Relaxed structures from a DFT study of an uncharged 180° domain wall in an NbOI2-type monolayer of NbOBr2; at +4% strain along the metal-oxygen chain axis with the other axis held

They can include metastable forms, forms that only their symmetry keeps from distorting, and reference structures, such as a clean host or a free molecule. Many lattices were held, and may come from another functional.

A free-standing sheet (8 Br, 4 Nb and 4 O atoms), relaxed in r2SCAN+rVV10:
16
Lattice="4.0239 0 0 0 13.9976 0 0 0 19" pbc="T T F"
Br 0.051 0 7.398
Br 0.051 6.999 7.398
Br 3.965 3.499 7.75
Br 0.161 10.498 7.75
Nb 0.23 1.496 9.5
O 2.01 1.508 9.5
Nb 0.23 5.503 9.5
O 2.01 5.491 9.5
O 2.117 8.507 9.5
Nb 3.897 8.495 9.5
O 2.117 12.49 9.5
Nb 3.897 12.502 9.5
Br 3.965 3.499 11.25
Br 0.161 10.498 11.25
Br 0.051 0 11.602
Br 0.051 6.999 11.602

A free-standing sheet (8 Br, 4 Nb and 4 O atoms), relaxed in r2SCAN+rVV10:
16
Lattice="4.0239 0 0 0 13.9976 0 0 0 19" pbc="T T F"
Br 0.001 0 7.409
Br 0.001 6.999 7.409
Br 3.979 3.499 7.74
Br 3.979 10.498 7.74
Nb 0.242 1.502 9.5
O 2.019 1.537 9.5
Nb 0.242 5.496 9.5
O 2.019 5.462 9.5
Nb 0.242 8.501 9.5
O 2.019 8.535 9.5
Nb 0.242 12.495 9.5
O 2.019 12.461 9.5
Br 3.979 3.499 11.26
Br 3.979 10.498 11.26
Br 0.001 0 11.591
Br 0.001 6.999 11.591

A free-standing sheet (8 Br, 4 Nb and 4 O atoms), relaxed in r2SCAN+rVV10:
16
Lattice="4.0239 0 0 0 13.9976 0 0 0 19" pbc="T T F"
Br 0.008 0 7.41
Br 0.094 6.999 7.41
Br 0.051 3.499 7.738
Br 0.051 10.498 7.738
O 2.017 1.537 9.5
Nb 3.795 1.503 9.5
Nb 0.331 5.496 9.5
O 2.109 5.461 9.5
Nb 0.331 8.501 9.5
O 2.109 8.536 9.5
O 2.017 12.46 9.5
Nb 3.795 12.495 9.5
Br 0.051 3.499 11.262
Br 0.051 10.498 11.262
Br 0.008 0 11.59
Br 0.094 6.999 11.59

A free-standing sheet (16 Br, 8 Nb and 8 O atoms), relaxed in r2SCAN+rVV10:
32
Lattice="4.0239 0 0 0 27.9952 0 0 0 19" pbc="T T F"
Br 0.051 0 7.398
Br 4.01 6.999 7.409
Br 0.051 13.998 7.398
Br 0.117 20.996 7.409
Br 3.964 3.497 7.745
Br 3.964 10.501 7.745
Br 0.162 17.494 7.745
Br 0.162 24.499 7.745
Nb 0.229 1.496 9.5
O 2.009 1.508 9.5
Nb 0.227 5.497 9.5
O 2.005 5.462 9.5
Nb 0.227 8.501 9.5
O 2.005 8.535 9.5
Nb 0.229 12.501 9.5
O 2.009 12.489 9.5
O 2.117 15.506 9.5
Nb 3.897 15.494 9.5
O 2.122 19.46 9.5
Nb 3.899 19.494 9.5
O 2.122 22.533 9.5
Nb 3.899 22.498 9.5
O 2.117 26.487 9.5
Nb 3.897 26.499 9.5
Br 3.964 3.497 11.255
Br 3.964 10.501 11.255
Br 0.162 17.494 11.255
Br 0.162 24.499 11.255
Br 0.051 0 11.602
Br 4.01 6.999 11.591
Br 0.051 13.998 11.602
Br 0.117 20.996 11.591

A free-standing sheet (16 Br, 8 Nb and 8 O atoms), relaxed in r2SCAN+rVV10:
32
Lattice="4.0239 0 0 0 27.9952 0 0 0 19" pbc="T T F"
Br 0.001 0 7.409
Br 0.001 6.999 7.409
Br 0.001 13.998 7.409
Br 0.001 20.996 7.409
Br 3.979 3.499 7.74
Br 3.979 10.498 7.74
Br 3.979 17.497 7.74
Br 3.979 24.496 7.74
Nb 0.242 1.502 9.5
O 2.019 1.537 9.5
Nb 0.242 5.496 9.5
O 2.019 5.462 9.5
Nb 0.242 8.501 9.5
O 2.019 8.535 9.5
Nb 0.242 12.495 9.5
O 2.019 12.461 9.5
Nb 0.242 15.5 9.5
O 2.019 15.534 9.5
Nb 0.242 19.494 9.5
O 2.019 19.46 9.5
Nb 0.242 22.499 9.5
O 2.019 22.533 9.5
Nb 0.242 26.493 9.5
O 2.019 26.459 9.5
Br 3.979 3.499 11.26
Br 3.979 10.498 11.26
Br 3.979 17.497 11.26
Br 3.979 24.496 11.26
Br 0.001 0 11.591
Br 0.001 6.999 11.591
Br 0.001 13.998 11.591
Br 0.001 20.996 11.591

A free-standing sheet (16 Br, 8 Nb and 8 O atoms), relaxed in r2SCAN+rVV10:
32
Lattice="4.0239 0 0 0 27.9952 0 0 0 19" pbc="T T F"
Br 0.008 0 7.409
Br 0.094 6.999 7.409
Br 0.094 13.998 7.409
Br 0.008 20.996 7.409
Br 0.051 3.499 7.738
Br 0.048 10.498 7.74
Br 0.051 17.497 7.738
Br 0.054 24.496 7.74
O 2.017 1.538 9.5
Nb 3.795 1.503 9.5
Nb 0.331 5.496 9.5
O 2.109 5.461 9.5
Nb 0.336 8.501 9.5
O 2.113 8.535 9.5
Nb 0.336 12.495 9.5
O 2.113 12.461 9.5
Nb 0.331 15.501 9.5
O 2.109 15.535 9.5
O 2.017 19.459 9.5
Nb 3.795 19.494 9.5
O 2.013 22.533 9.5
Nb 3.79 22.499 9.5
O 2.013 26.459 9.5
Nb 3.79 26.493 9.5
Br 0.051 3.499 11.262
Br 0.048 10.498 11.26
Br 0.051 17.497 11.262
Br 0.054 24.496 11.26
Br 0.008 0 11.591
Br 0.094 6.999 11.591
Br 0.094 13.998 11.591
Br 0.008 20.996 11.591

A free-standing sheet (8 Br, 4 Nb and 4 O atoms), relaxed in PBEsol:
16
Lattice="4.0181 0 0 0 13.9311 0 0 0 19" pbc="T T F"
Br 0.051 0 7.418
Br 0.051 6.966 7.418
Br 3.963 3.483 7.765
Br 0.158 10.448 7.765
Nb 0.232 1.495 9.5
O 2.017 1.507 9.5
Nb 0.232 5.471 9.5
O 2.017 5.459 9.5
O 2.103 8.472 9.5
Nb 3.889 8.46 9.5
O 2.103 12.424 9.5
Nb 3.889 12.436 9.5
Br 3.963 3.483 11.235
Br 0.158 10.448 11.235
Br 0.051 0 11.582
Br 0.051 6.966 11.582

A free-standing sheet (8 Br, 4 Nb and 4 O atoms), relaxed in PBEsol:
16
Lattice="4.0181 0 0 0 13.9311 0 0 0 19" pbc="T T F"
Br 0 0 7.43
Br 0 6.966 7.43
Br 3.97 3.483 7.755
Br 3.97 10.448 7.755
Nb 0.24 1.502 9.5
O 2.022 1.536 9.5
O 2.022 5.43 9.5
Nb 0.24 5.464 9.5
Nb 0.24 8.467 9.5
O 2.022 8.502 9.5
Nb 0.24 12.429 9.5
O 2.022 12.395 9.5
Br 3.97 3.483 11.245
Br 3.97 10.448 11.245
Br 0 0 11.57
Br 0 6.966 11.57

A free-standing sheet (8 Br, 4 Nb and 4 O atoms), relaxed in PBEsol:
16
Lattice="4.0181 0 0 0 13.9311 0 0 0 19" pbc="T T F"
Br 0.011 0 7.43
Br 0.091 6.966 7.43
Br 0.051 3.483 7.754
Br 0.051 10.448 7.754
O 2.011 1.536 9.5
Nb 3.794 1.502 9.5
O 2.109 5.43 9.5
Nb 0.326 5.464 9.5
Nb 0.326 8.467 9.5
O 2.109 8.501 9.5
O 2.011 12.395 9.5
Nb 3.794 12.43 9.5
Br 0.051 3.483 11.246
Br 0.051 10.448 11.246
Br 0.011 0 11.57
Br 0.091 6.966 11.57

A free-standing sheet (16 Br, 8 Nb and 8 O atoms), relaxed in PBEsol:
32
Lattice="4.0181 0 0 0 27.8623 0 0 0 19" pbc="T T F"
Br 0.051 0 7.419
Br 4.011 6.966 7.43
Br 0.051 13.931 7.419
Br 0.109 20.897 7.43
Br 3.962 3.48 7.76
Br 3.962 10.451 7.76
Br 0.158 17.411 7.76
Br 0.158 24.382 7.76
Nb 0.231 1.495 9.5
O 2.017 1.507 9.5
O 2.015 5.43 9.5
Nb 0.232 5.464 9.5
Nb 0.232 8.467 9.5
O 2.015 8.501 9.5
Nb 0.231 12.436 9.5
O 2.017 12.424 9.5
O 2.104 15.438 9.5
Nb 3.889 15.426 9.5
O 2.106 19.361 9.5
Nb 3.888 19.395 9.5
O 2.106 22.433 9.5
Nb 3.888 22.398 9.5
O 2.104 26.355 9.5
Nb 3.889 26.367 9.5
Br 3.962 3.48 11.24
Br 3.962 10.451 11.24
Br 0.158 17.411 11.24
Br 0.158 24.382 11.24
Br 0.051 0 11.581
Br 4.011 6.966 11.57
Br 0.051 13.931 11.581
Br 0.109 20.897 11.57

A free-standing sheet (16 Br, 8 Nb and 8 O atoms), relaxed in PBEsol:
32
Lattice="4.0181 0 0 0 27.8623 0 0 0 19" pbc="T T F"
Br 0 0 7.43
Br 0 6.966 7.43
Br 0 13.931 7.43
Br 0 20.897 7.43
Br 3.97 3.483 7.755
Br 3.97 10.448 7.755
Br 3.97 17.414 7.755
Br 3.97 24.379 7.755
Nb 0.24 1.502 9.5
O 2.022 1.536 9.5
O 2.022 5.43 9.5
Nb 0.24 5.464 9.5
Nb 0.24 8.467 9.5
O 2.022 8.502 9.5
Nb 0.24 12.429 9.5
O 2.022 12.395 9.5
Nb 0.24 15.433 9.5
O 2.022 15.467 9.5
Nb 0.24 19.395 9.5
O 2.022 19.361 9.5
Nb 0.24 22.399 9.5
O 2.022 22.433 9.5
O 2.022 26.326 9.5
Nb 0.24 26.36 9.5
Br 3.97 3.483 11.245
Br 3.97 10.448 11.245
Br 3.97 17.414 11.245
Br 3.97 24.379 11.245
Br 0 0 11.57
Br 0 6.966 11.57
Br 0 13.931 11.57
Br 0 20.897 11.57

A free-standing sheet (16 Br, 8 Nb and 8 O atoms), relaxed in PBEsol:
32
Lattice="4.0181 0 0 0 27.8623 0 0 0 19" pbc="T T F"
Br 0.011 0 7.43
Br 0.091 6.966 7.43
Br 0.091 13.931 7.43
Br 0.011 20.897 7.43
Br 0.051 3.483 7.754
Br 0.042 10.448 7.755
Br 0.051 17.414 7.754
Br 0.06 24.379 7.755
O 2.011 1.536 9.5
Nb 3.794 1.501 9.5
O 2.109 5.43 9.5
Nb 0.326 5.464 9.5
Nb 0.33 8.468 9.5
O 2.113 8.502 9.5
Nb 0.33 12.429 9.5
O 2.113 12.395 9.5
Nb 0.326 15.432 9.5
O 2.109 15.467 9.5
O 2.011 19.361 9.5
Nb 3.794 19.395 9.5
O 2.008 22.433 9.5
Nb 3.79 22.399 9.5
O 2.008 26.326 9.5
Nb 3.79 26.36 9.5
Br 0.051 3.483 11.246
Br 0.042 10.448 11.245
Br 0.051 17.414 11.246
Br 0.06 24.379 11.245
Br 0.011 0 11.57
Br 0.091 6.966 11.57
Br 0.091 13.931 11.57
Br 0.011 20.897 11.57

A free-standing sheet (8 Br, 4 Nb and 4 O atoms), relaxed in LDA:
16
Lattice="3.9665 0 0 0 13.8057 0 0 0 19" pbc="T T F"
Br 0.05 0 7.429
Br 0.05 6.903 7.429
Br 3.922 3.451 7.77
Br 0.146 10.354 7.77
Nb 0.216 1.484 9.5
O 2.015 1.497 9.5
Nb 0.216 5.419 9.5
O 2.015 5.406 9.5
O 2.052 8.4 9.5
Nb 3.851 8.387 9.5
O 2.052 12.309 9.5
Nb 3.851 12.321 9.5
Br 3.922 3.451 11.23
Br 0.146 10.354 11.23
Br 0.05 0 11.571
Br 0.05 6.903 11.571

A free-standing sheet (8 Br, 4 Nb and 4 O atoms), relaxed in LDA:
16
Lattice="3.9665 0 0 0 13.8057 0 0 0 19" pbc="T T F"
Br 0.001 0 7.439
Br 0.001 6.903 7.439
Br 3.921 3.451 7.761
Br 3.921 10.354 7.761
Nb 0.217 1.491 9.5
O 2.013 1.523 9.5
Nb 0.217 5.412 9.5
O 2.013 5.38 9.5
Nb 0.217 8.393 9.5
O 2.013 8.425 9.5
Nb 0.217 12.315 9.5
O 2.013 12.283 9.5
Br 3.921 3.451 11.239
Br 3.921 10.354 11.239
Br 0.001 0 11.561
Br 0.001 6.903 11.561

A free-standing sheet (8 Br, 4 Nb and 4 O atoms), relaxed in LDA:
16
Lattice="3.9665 0 0 0 13.8057 0 0 0 19" pbc="T T F"
Br 0.012 0 7.439
Br 0.089 6.903 7.439
Br 0.05 3.451 7.76
Br 0.05 10.354 7.76
O 1.97 1.522 9.5
Nb 3.767 1.49 9.5
Nb 0.3 5.413 9.5
O 2.097 5.381 9.5
Nb 0.3 8.393 9.5
O 2.097 8.425 9.5
O 1.97 12.283 9.5
Nb 3.767 12.316 9.5
Br 0.05 3.451 11.24
Br 0.05 10.354 11.24
Br 0.012 0 11.561
Br 0.089 6.903 11.561

A free-standing sheet (16 Br, 8 Nb and 8 O atoms), relaxed in LDA:
32
Lattice="3.9665 0 0 0 27.6114 0 0 0 19" pbc="T T F"
Br 0.05 0 7.429
Br 0.001 6.903 7.439
Br 0.05 13.806 7.429
Br 0.1 20.709 7.439
Br 3.921 3.449 7.765
Br 3.921 10.357 7.765
Br 0.146 17.254 7.765
Br 0.146 24.163 7.765
Nb 0.216 1.484 9.5
O 2.015 1.497 9.5
Nb 0.217 5.412 9.5
O 2.013 5.38 9.5
Nb 0.217 8.393 9.5
O 2.013 8.425 9.5
Nb 0.216 12.321 9.5
O 2.015 12.309 9.5
O 2.053 15.302 9.5
Nb 3.852 15.29 9.5
O 2.055 19.186 9.5
Nb 3.851 19.218 9.5
O 2.055 22.231 9.5
Nb 3.851 22.199 9.5
O 2.053 26.115 9.5
Nb 3.852 26.127 9.5
Br 3.921 3.449 11.235
Br 3.921 10.357 11.235
Br 0.146 17.254 11.235
Br 0.146 24.163 11.235
Br 0.05 0 11.571
Br 0.001 6.903 11.561
Br 0.05 13.806 11.571
Br 0.1 20.709 11.561

A free-standing sheet (16 Br, 8 Nb and 8 O atoms), relaxed in LDA:
32
Lattice="3.9665 0 0 0 27.6114 0 0 0 19" pbc="T T F"
Br 0.001 0 7.439
Br 0.001 6.903 7.439
Br 0.001 13.806 7.439
Br 0.001 20.709 7.439
Br 3.921 3.451 7.761
Br 3.921 10.354 7.761
Br 3.921 17.257 7.761
Br 3.921 24.16 7.761
Nb 0.217 1.491 9.5
O 2.013 1.523 9.5
Nb 0.217 5.412 9.5
O 2.013 5.38 9.5
Nb 0.217 8.393 9.5
O 2.013 8.425 9.5
Nb 0.217 12.315 9.5
O 2.013 12.283 9.5
Nb 0.217 15.296 9.5
O 2.013 15.328 9.5
Nb 0.217 19.218 9.5
O 2.013 19.186 9.5
Nb 0.217 22.199 9.5
O 2.013 22.231 9.5
Nb 0.217 26.121 9.5
O 2.013 26.089 9.5
Br 3.921 3.451 11.239
Br 3.921 10.354 11.239
Br 3.921 17.257 11.239
Br 3.921 24.16 11.239
Br 0.001 0 11.561
Br 0.001 6.903 11.561
Br 0.001 13.806 11.561
Br 0.001 20.709 11.561

A free-standing sheet (16 Br, 8 Nb and 8 O atoms), relaxed in LDA:
32
Lattice="3.9665 0 0 0 27.6114 0 0 0 19" pbc="T T F"
Br 0.013 0 7.439
Br 0.088 6.903 7.439
Br 0.088 13.805 7.439
Br 0.013 20.709 7.439
Br 0.05 3.451 7.76
Br 0.042 10.354 7.761
Br 0.05 17.257 7.76
Br 0.059 24.16 7.761
O 1.971 1.522 9.5
Nb 3.768 1.49 9.5
Nb 0.3 5.413 9.5
O 2.097 5.38 9.5
Nb 0.304 8.394 9.5
O 2.1 8.425 9.5
Nb 0.304 12.315 9.5
O 2.1 12.283 9.5
Nb 0.3 15.296 9.5
O 2.097 15.328 9.5
O 1.971 19.186 9.5
Nb 3.768 19.218 9.5
O 1.968 22.231 9.5
Nb 3.764 22.199 9.5
O 1.968 26.089 9.5
Nb 3.764 26.121 9.5
Br 0.05 3.451 11.24
Br 0.042 10.354 11.239
Br 0.05 17.257 11.24
Br 0.059 24.16 11.239
Br 0.013 0 11.561
Br 0.088 6.903 11.561
Br 0.088 13.805 11.561
Br 0.013 20.709 11.561
